Relaxed structures: P21/c Ca3WO6(010) on Cmce P(010)

1 cell of Ca3WO6(010) on 3 of P(010), with [100] along [10-1]; the film is strained by +1.8% and −1.2% in the plane and +0.0% along its normal. The learned potential PET-MAD placed the film on the substrate, for up to three pairs of terminations. DFT then relaxed up to 6 Å on each side of the interface, with the rest of the substrate held and the rest of the film rigid, and the same atoms of each slab alone.

The interface (21 Ca, 42 O, 60 P and 7 W atoms), relaxed in r2SCAN+rVV10:
130
Lattice="3.2871 4.4837 0 -6.5743 4.4837 0 0 0 60.48" pbc="T T F"
P -0.008 0.436 7.886
P -1.651 1.893 7.893
P -3.295 4.92 7.886
P -0.008 4.92 7.886
P -4.939 6.376 7.893
P -1.651 6.376 7.893
P -1.651 2.674 9.983
P 1.636 2.674 9.983
P -3.296 4.137 9.978
P -0.009 4.137 9.978
P -1.651 7.158 9.983
P -3.296 8.621 9.978
P 0 1.855 13.198
P -4.931 4.871 13.198
P -1.644 4.871 13.198
P 1.644 4.871 13.198
P -3.287 6.339 13.198
P 0 6.339 13.198
P -3.287 2.629 15.309
P 0 2.629 15.309
P -4.931 4.097 15.309
P -1.644 4.097 15.309
P 1.644 4.097 15.309
P -3.287 7.112 15.309
P 0 0.387 18.527
P -1.644 1.855 18.527
P -3.287 4.871 18.527
P 0 4.871 18.527
P -4.931 6.339 18.527
P -1.644 6.339 18.527
P -1.644 2.629 20.639
P 1.644 2.629 20.639
P -3.287 4.097 20.639
P 0 4.097 20.639
P -1.644 7.112 20.639
P -3.287 8.58 20.639
P 0 1.855 23.857
P -4.931 4.871 23.857
P -1.644 4.871 23.857
P 1.644 4.871 23.857
P -3.287 6.339 23.857
P 0 6.339 23.857
P -3.287 2.629 25.968
P 0 2.629 25.968
P -4.931 4.097 25.968
P -1.644 4.097 25.968
P 1.644 4.097 25.968
P -3.287 7.112 25.968
P -1.593 1.918 29.129
P -3.315 4.94 29.125
P -4.905 6.433 29.054
P 0.081 0.481 29.188
P 0.065 4.905 29.219
P -1.62 6.352 29.153
P -1.617 2.719 31.226
P -3.277 4.19 31.266
P 0.04 4.166 31.334
P -1.618 7.195 31.285
P -3.247 8.648 31.396
P 1.667 2.65 31.629
O 1.613 2.637 33.321
O -1.661 4.192 33.871
Ca -2.797 6.211 33.989
Ca 0.468 0.783 34.201
O -1.648 1.601 34.351
Ca 0.501 4.195 34.623
O -4.054 4.406 34.744
W -2.686 3.05 34.842
O -0.845 6.357 35.263
O -3.491 7.965 35.708
O 0.845 1.94 36.26
O -2.092 3.405 36.49
Ca -4.699 4.213 37.028
O 0.939 4.563 36.953
W 2.067 3.034 37.259
Ca -1.164 5.341 37.35
O -3.383 6.006 37.617
Ca -0.997 1.839 37.74
O -3.309 8.618 38.32
O -0.653 7.126 38.655
O 1.056 2.626 38.916
O -1.608 4.085 39.209
O -1.768 1.494 39.904
Ca -2.761 6.448 39.876
Ca 0.421 0.801 40.221
W -2.866 3.044 40.221
O -3.964 4.592 40.534
Ca 0.318 4.123 40.567
O -0.835 6.487 41.236
O -3.499 7.946 41.528
O -1.856 3.461 41.821
O 0.81 2.001 42.111
Ca -4.614 4.124 42.78
O 0.966 4.59 42.81
W 2.065 3.043 43.126
Ca -1.222 5.285 43.125
O -3.411 5.979 43.442
Ca -1.119 1.964 43.47
O -3.252 8.569 44.138
O -0.589 7.109 44.431
O 1.056 2.626 44.725
O -1.608 4.085 45.018
O -1.768 1.494 45.713
Ca -2.761 6.448 45.684
Ca 0.421 0.801 46.029
W -2.866 3.044 46.03
O -3.964 4.592 46.343
Ca 0.318 4.123 46.376
O -0.835 6.487 47.045
O -3.499 7.946 47.337
O -1.856 3.461 47.629
O 0.864 1.996 47.867
Ca -4.719 4.246 48.505
O 0.917 4.587 48.658
Ca -1.298 5.252 48.939
W 2.071 3.057 48.978
Ca -0.999 1.88 49.216
O -3.412 6.013 49.327
O -3.309 8.677 49.94
O -3.835 2.709 49.978
O 1 2.578 50.459
O -1.641 4.289 51.058
O -1.606 1.79 51.534
W -3.038 3.076 51.546
Ca -2.913 6.452 51.762
Ca 0.566 4.307 52.011
Ca 0.391 0.739 52.052
O -4.002 4.519 52.196
O 2.49 3.544 52.738
O -0.614 6.406 52.658

The strained slab of P21/c Ca3WO6(010) alone (21 Ca, 42 O and 7 W atoms), relaxed in r2SCAN+rVV10:
70
Lattice="3.2871 4.4837 0 -6.5743 4.4837 0 0 0 33.6" pbc="T T F"
O 1.668 2.455 7.208
O -1.781 4.095 7.276
O -1.698 1.483 7.726
Ca 0.487 0.779 7.88
Ca -2.972 6.181 7.89
Ca 0.504 4.03 8.175
W -2.648 2.932 8.377
O -4.084 4.216 8.373
O -0.764 6.213 8.889
O -3.398 7.903 9.465
O -1.85 3.301 9.942
O 0.897 1.808 9.991
O 1.014 4.473 10.602
Ca -4.689 4.116 10.697
W 2.107 2.942 10.948
Ca -1.101 5.233 10.992
O -3.321 5.891 11.264
Ca -0.969 1.76 11.419
O -3.263 8.489 12.052
O -0.566 7.03 12.3
O 1.102 2.535 12.589
O -1.563 3.994 12.883
Ca -2.716 6.357 13.549
O -1.723 1.404 13.577
Ca 0.467 0.711 13.894
W -2.82 2.953 13.894
Ca 0.363 4.033 14.241
O -3.918 4.501 14.207
O -0.789 6.396 14.909
O -3.453 7.856 15.201
O -1.811 3.371 15.494
O 0.855 1.91 15.785
Ca -4.568 4.033 16.453
O 1.012 4.5 16.484
W 2.111 2.953 16.799
Ca -1.177 5.194 16.799
Ca -1.073 1.874 17.143
O -3.365 5.888 17.115
O -3.207 8.478 17.812
O -0.543 7.018 18.105
O 1.102 2.535 18.398
O -1.563 3.994 18.692
O -1.723 1.404 19.386
Ca -2.716 6.357 19.358
Ca 0.467 0.711 19.703
W -2.82 2.953 19.703
Ca 0.363 4.033 20.049
O -3.918 4.501 20.016
O -0.789 6.396 20.718
O -3.453 7.856 21.01
O -1.811 3.371 21.303
O 0.909 1.905 21.54
Ca -4.674 4.155 22.178
O 0.962 4.497 22.331
Ca -1.252 5.161 22.613
W 2.116 2.966 22.651
Ca -0.954 1.789 22.89
O -3.366 5.923 23
O -3.264 8.586 23.613
O -3.789 2.619 23.651
O 1.046 2.488 24.132
O -1.596 4.198 24.731
O -1.56 1.7 25.207
W -2.993 2.986 25.22
Ca -2.867 6.362 25.436
Ca 0.436 0.649 25.725
Ca 0.612 4.216 25.684
O -3.956 4.428 25.869
O -0.568 6.316 26.331
O -4.038 7.937 26.411

The interface (21 Ca, 42 O, 60 P and 7 W atoms), relaxed in r2SCAN+rVV10:
130
Lattice="3.2871 4.4837 0 -6.5743 4.4837 0 0 0 60.48" pbc="T T F"
P -0.008 0.436 7.634
P -1.651 1.893 7.64
P -3.295 4.92 7.634
P -0.008 4.92 7.634
P -4.939 6.376 7.64
P -1.651 6.376 7.64
P -1.651 2.674 9.731
P 1.636 2.674 9.731
P -3.296 4.137 9.726
P -0.009 4.137 9.726
P -1.651 7.158 9.731
P -3.296 8.621 9.726
P 0 1.855 12.946
P -4.931 4.871 12.946
P -1.644 4.871 12.946
P 1.644 4.871 12.946
P -3.287 6.339 12.946
P 0 6.339 12.946
P -3.287 2.629 15.057
P 0 2.629 15.057
P -4.931 4.097 15.057
P -1.644 4.097 15.057
P 1.644 4.097 15.057
P -3.287 7.112 15.057
P 0 0.387 18.275
P -1.644 1.855 18.275
P -3.287 4.871 18.275
P 0 4.871 18.275
P -4.931 6.339 18.275
P -1.644 6.339 18.275
P -1.644 2.629 20.386
P 1.644 2.629 20.386
P -3.287 4.097 20.386
P 0 4.097 20.386
P -1.644 7.112 20.386
P -3.287 8.58 20.386
P 0 1.855 23.605
P -4.931 4.871 23.605
P -1.644 4.871 23.605
P 1.644 4.871 23.605
P -3.287 6.339 23.605
P 0 6.339 23.605
P -3.287 2.629 25.716
P 0 2.629 25.716
P -4.931 4.097 25.716
P -1.644 4.097 25.716
P 1.644 4.097 25.716
P -3.287 7.112 25.716
P -4.9 6.278 28.687
P 0.028 0.312 28.811
P -1.629 1.78 28.926
P -3.275 4.885 28.911
P -1.618 6.346 28.926
P -0.005 4.832 28.993
P -3.258 8.636 30.959
P -1.656 2.603 31.07
P 0.014 4.033 31.106
P -1.628 7.138 31.066
P 1.722 2.558 31.186
P -3.269 4.107 31.155
O 1.65 2.443 32.838
O -5.944 4.088 33.652
Ca -0.369 1.642 33.851
Ca -0.664 5.115 34.02
O -2.741 5.968 34.221
O 1.465 4.49 34.534
W -3.846 7.446 34.479
Ca -3.913 4.135 34.577
O 1.32 1.895 35.328
O -1.446 3.363 35.341
O -0.312 6.38 35.972
O -3.233 7.842 36.187
Ca 0.864 3.997 36.747
O -3.484 4.447 36.807
W -2.358 2.905 37.047
Ca -5.607 5.182 37.168
O -1.244 1.411 37.382
Ca -2.18 6.249 37.441
O -1.115 4.015 38.002
O 1.505 2.498 38.449
O -3.353 2.476 38.682
O -2.731 8.418 38.976
Ca -0.596 1.814 39.642
O -2.891 5.828 39.67
Ca -0.701 5.135 39.987
W -3.988 7.377 39.987
Ca -4.091 3.973 40.333
O 1.488 4.441 40.3
O 1.33 1.853 41.002
O -1.334 3.312 41.294
O -2.978 7.795 41.587
O -0.312 6.334 41.877
Ca 0.838 3.973 42.546
O -3.443 4.44 42.577
W -2.344 2.893 42.892
Ca -5.632 5.134 42.892
O -1.246 1.345 43.208
Ca -2.241 6.298 43.236
O -1.087 3.934 43.904
O 1.576 2.475 44.197
O -3.353 2.476 44.491
O -2.731 8.418 44.784
Ca -0.596 1.814 45.451
O -2.891 5.828 45.479
Ca -0.701 5.135 45.796
W -3.988 7.377 45.796
Ca -4.091 3.973 46.142
O 1.488 4.441 46.109
O 1.33 1.853 46.811
O -1.334 3.312 47.103
O -2.978 7.795 47.396
O -0.334 6.33 47.774
Ca 0.916 3.88 48.397
O -3.414 4.416 48.401
Ca -5.612 5.107 48.627
W -2.329 2.872 48.699
O -1.243 1.309 48.942
Ca -2.445 6.366 49.12
O -0.989 3.836 49.767
O 1.692 2.318 49.948
O -3.208 2.545 50.434
O -2.802 8.416 50.458
Ca -0.408 1.668 51.064
O -2.744 5.8 51.346
Ca -0.572 5.197 51.454
Ca -4.309 4.233 51.753
W -3.955 7.408 51.771
O 1.519 4.463 51.878
O -5.181 6.265 52.516
O -2.753 7.799 53.027

The strained slab of P21/c Ca3WO6(010) alone (21 Ca, 42 O and 7 W atoms), relaxed in r2SCAN+rVV10:
70
Lattice="3.2871 4.4837 0 -6.5743 4.4837 0 0 0 33.6" pbc="T T F"
O 1.426 2.384 6.676
O -2.74 8.408 7.195
O -2.86 5.722 7.848
Ca -0.326 1.472 7.929
W -3.96 7.258 7.946
Ca -0.758 4.985 8.218
O 1.408 4.383 8.369
Ca -4.23 4.032 8.633
O -5.131 6.249 9.243
O -1.423 3.164 9.254
O -3.039 7.854 9.764
O -0.351 6.34 9.916
Ca 1.088 3.819 10.582
O -3.405 4.383 10.754
W -2.312 2.825 10.991
Ca -5.601 5.072 11.071
O -1.223 1.286 11.296
Ca -2.249 6.282 11.292
O -1.019 3.868 11.9
O 1.604 2.384 12.332
O -3.307 2.38 12.586
O -2.684 8.322 12.88
Ca -0.55 1.718 13.546
O -2.844 5.732 13.574
Ca -0.654 5.039 13.891
W -3.942 7.281 13.891
Ca -4.045 3.877 14.238
O 1.535 4.346 14.204
O -5.197 6.241 14.906
O -1.287 3.216 15.198
O -2.932 7.699 15.491
O -0.266 6.238 15.782
Ca 0.885 3.878 16.45
O -3.397 4.344 16.481
W -2.298 2.797 16.796
Ca -5.585 5.038 16.796
O -1.199 1.249 17.112
Ca -2.194 6.202 17.14
O -1.041 3.839 17.809
O 1.623 2.379 18.102
O -3.307 2.38 18.395
O -2.684 8.322 18.689
Ca -0.55 1.718 19.355
O -2.844 5.732 19.383
Ca -0.654 5.039 19.7
W -3.942 7.281 19.7
Ca -4.045 3.877 20.046
O 1.535 4.346 20.013
O -5.197 6.241 20.715
O -1.287 3.216 21.007
O -2.932 7.699 21.3
O -0.287 6.235 21.679
Ca 0.963 3.784 22.302
O -3.368 4.32 22.305
Ca -5.565 5.011 22.532
W -2.282 2.777 22.604
O -1.196 1.214 22.846
Ca -2.398 6.27 23.024
O -0.942 3.74 23.671
O -4.835 6.706 23.852
O -3.162 2.449 24.338
O -2.755 8.321 24.362
Ca -0.361 1.573 24.968
O -2.697 5.704 25.25
Ca -0.525 5.101 25.358
Ca -4.263 4.138 25.657
W -3.908 7.312 25.675
O 1.566 4.367 25.782
O -5.134 6.169 26.42
O -2.706 7.704 26.931
